Relaxed structures from a DFT study of an O vacancy near the interface of amorphous HfO2 on amorphous In2O3

They can include metastable forms and reference structures, such as a clean host or a free molecule. Learned potentials proposed many of the starting structures, and made any amorphous part.

A reaction's end (H2Hf40In52O157, charge +2), relaxed in HSE06:
251
Lattice="11 0 0 0 11 0 0 0 26.2338" pbc="T T T"
O 10.846 9.487 0.025
O 9.5 7.151 0.298
Hf 7.691 8.105 0.266
O 5.748 9.418 0.323
O 10.987 4.528 0.427
Hf 5.62 5.447 0.375
O 3.906 6.39 0.506
In 9.793 0.222 0.645
O 1.02 0.836 0.574
In 1.799 5.647 0.56
O 7.706 0.855 0.742
O 2.706 3.652 0.98
O 2.707 9.706 1.092
In 4.139 8.261 1.342
In 5.713 0.308 1.431
In 0.756 2.877 1.427
O 3.774 1.265 1.617
O 6.588 7.022 1.625
O 8.633 9.33 1.691
O 9.897 1.942 1.927
In 10.745 8.297 1.903
O 1.548 7.21 2.043
In 7.935 2.82 2.066
O 5.594 4.558 2.144
In 2.106 0.145 2.469
O 6.119 1.977 2.66
In 4.214 3.035 2.722
O 1.026 4.726 2.909
O 8.289 4.641 3.105
O 0.235 10.117 3.073
O 1.356 1.935 3.298
O 4.225 7.552 3.325
O 5.662 10.189 3.291
In 7.505 9.201 3.38
In 6.571 5.894 3.453
In 10.185 5.305 3.626
O 10.079 7.406 3.734
In 2.383 6.415 3.768
In 10.3 1.435 3.961
O 8.271 1.971 4.117
O 3.511 4.487 4.171
O 7.221 7.549 4.474
O 2.69 10.544 4.52
In 6.362 0.935 4.595
O 4.37 1.993 4.668
In 1.609 3.578 4.664
O 10.464 3.41 4.817
In 4.245 9.039 4.822
In 0.817 9.542 5.025
O 7.931 10.424 4.97
O 2.263 8.006 5.267
O 6.417 5.006 5.41
In 8.287 3.596 5.461
O 1.317 5.555 5.565
In 8.991 7.491 5.639
O 10.76 0.433 5.7
O 9.249 5.467 5.681
In 4.817 3.703 5.816
In 3.242 0.844 6.144
O 6.715 2.4 6.221
O 5.118 10.683 6.173
O 1.867 2.507 6.439
O 10.397 8.853 6.458
O 4.664 7.911 6.591
In 9.056 10.518 6.664
In 10.803 4.876 6.968
In 2.645 6.699 6.964
In 6.027 6.329 7.127
O 4.198 5.19 7.226
O 7.612 7.828 7.196
In 0.386 1.538 7.545
O 4.256 2.322 7.467
O 9.73 3.059 7.477
O 1.936 10.855 7.656
In 5.766 9.322 7.842
In 6.052 1.347 7.861
O 7.459 10.747 8.033
O 1.589 4.966 8.133
O 10.132 6.382 8.278
O 10.198 0.044 8.406
In 2.999 3.576 8.518
O 7.318 5.122 8.575
O 1.756 7.65 8.577
In 0.476 9.257 8.593
In 8.342 7.091 9.032
O 4.769 10.935 9.004
O 5.874 7.634 9.083
In 8.785 3.465 9.335
O 1.595 2.105 9.393
In 2.746 0.282 9.626
O 6.692 2.324 9.602
In 0.721 6.041 9.675
O 9.643 8.807 9.671
In 8.693 10.759 9.962
In 6.092 4.417 10.119
O 10.483 4.361 10.069
O 4.106 4.126 10.151
O 1.473 9.898 10.5
O 9.412 1.747 10.623
O 6.82 9.985 10.73
In 5.7 0.737 10.84
In 0.459 2.86 11.07
O 7.964 7.212 11.119
In 5.852 7.976 11.106
O 7.869 4.204 11.262
O 3.73 0.911 11.403
O 0.536 7.126 11.438
O 1.734 4.708 11.48
O 5.756 5.817 11.693
In 9.727 8.222 11.725
In 3.699 5.257 11.929
O 3.754 7.463 11.871
In 2.029 8.594 12.019
O 9.095 10.24 12.098
In 8.357 2.545 12.361
O 6.791 1.171 12.524
O 1.079 1.583 12.733
In 7.668 5.756 12.732
O 10.291 3.628 12.839
In 0.267 5.442 12.849
In 3.184 1.932 13.099
O 5.969 8.771 13.07
In 10.621 0.021 13.222
O 4.449 3.512 13.157
O 9.485 6.749 13.316
O 0.203 9.014 13.266
In 7.326 10.313 13.323
O 3.104 9.114 13.85
O 9.31 1.585 13.989
O 7.273 3.733 14.111
O 3.911 5.869 14.125
O 1.582 3.962 14.241
Hf 4.612 7.817 14.239
O 6.504 6.275 14.44
Hf 0.167 2.659 14.612
O 0.754 6.402 14.63
O 3.698 0.774 14.801
Hf 5.353 4.389 14.761
O 8.713 9.29 14.871
Hf 10.356 7.884 14.951
O 0.488 0.534 15.077
O 7.008 0.507 15.199
In 2.151 10.342 15.192
Hf 8.039 2.396 15.53
Hf 2.362 5.485 15.513
O 9.743 3.741 15.636
O 5.707 8.407 15.807
O 0.963 8.709 15.822
O 3.588 3.859 15.948
O 9.105 6.601 16.143
Hf 5.113 0.935 16.246
O 5.953 2.758 16.184
O 3.173 7.295 16.201
Hf 7.019 7.02 16.393
H 4.533 9.418 16.494
O 9.208 1.104 16.608
O 0.95 2.423 16.57
O 5.684 5.449 16.625
Hf 8.219 10.323 16.604
H 3.976 9.902 16.767
Hf 9.363 4.867 17.256
O 1.67 5.068 17.349
O 10.164 9.841 17.252
Hf 0.105 0.742 17.438
O 8.007 3.397 17.408
Hf 2.047 8.292 17.483
O 1.826 10.442 17.472
O 6.268 10.81 17.475
Hf 2.558 3.152 17.64
O 7.796 8.523 17.609
O 3.791 1.247 17.682
Hf 6.233 4.157 17.998
O 0.375 7.378 18.124
O 7.587 5.775 18.209
O 4.394 3.574 18.54
O 10.534 4.447 18.77
O 1.494 1.605 18.928
Hf 9.876 8.691 18.934
O 8.39 10.442 18.899
O 10.087 1.527 19.085
Hf 6.528 9.694 19.124
O 3.013 9.095 19.163
Hf 2.952 0.162 19.35
O 2.942 6.508 19.349
O 5.774 7.857 19.282
Hf 1.083 5.792 19.404
O 2.096 3.893 19.611
O 4.926 10.645 19.949
O 8.857 7.359 19.956
Hf 0.209 2.909 20.132
O 6.119 4.507 20.083
Hf 7.06 6.448 20.275
O 10.515 9.969 20.287
Hf 3.936 7.74 20.439
Hf 8.896 0.637 20.486
Hf 4.103 3.622 20.526
O 7.17 1.81 20.629
O 0.353 7.459 20.606
O 3.687 1.673 20.75
O 7.143 10.222 21.09
O 0.241 4.899 21.163
O 1.932 10.746 21.206
O 8.412 5.154 21.252
O 9.563 2.494 21.365
O 5.386 6.771 21.464
Hf 5.625 0.748 21.587
Hf 0.823 9.106 21.756
Hf 7.421 3.521 21.85
O 3.19 4.723 21.913
Hf 9.832 6.552 21.884
O 1.079 2.462 21.966
O 2.708 8.077 21.987
O 5.354 2.849 22.149
O 7.748 7.552 22.099
O 9.279 0.126 22.411
O 9.964 8.528 22.66
Hf 2.45 1.065 22.813
O 4.227 10.937 22.757
Hf 8.007 9.556 22.93
Hf 1.301 4.436 22.986
O 6.388 4.851 23.113
O 0.681 6.471 23.111
Hf 10.2 1.784 23.313
Hf 6.335 6.862 23.407
O 6.744 0.348 23.526
O 8.172 2.807 23.537
Hf 4.387 4.404 23.611
O 6.105 8.884 23.652
O 0.793 0.593 23.815
O 2.98 2.826 23.782
O 1.105 9.033 23.837
O 9.303 6.24 23.944
O 4.444 6.459 23.903
O 10.757 3.646 23.993
Hf 2.536 7.308 23.989
O 2.465 5.206 24.471
Hf 4.969 10.309 24.577
Hf 10.429 7.875 24.722
O 8.536 8.991 24.828
O 3.112 0.47 24.876
O 3.45 8.93 24.918
O 9.335 1.137 25.041
Hf 7.404 1.778 25.129
In 9.422 4.704 25.351
O 6.832 6.569 25.381
O 5.004 3.876 25.474
Hf 1.724 10.153 25.548
O 5.47 1.103 25.625
O 1.216 7.285 25.59
In 3.565 2.253 25.887
O 7.835 3.602 26.223
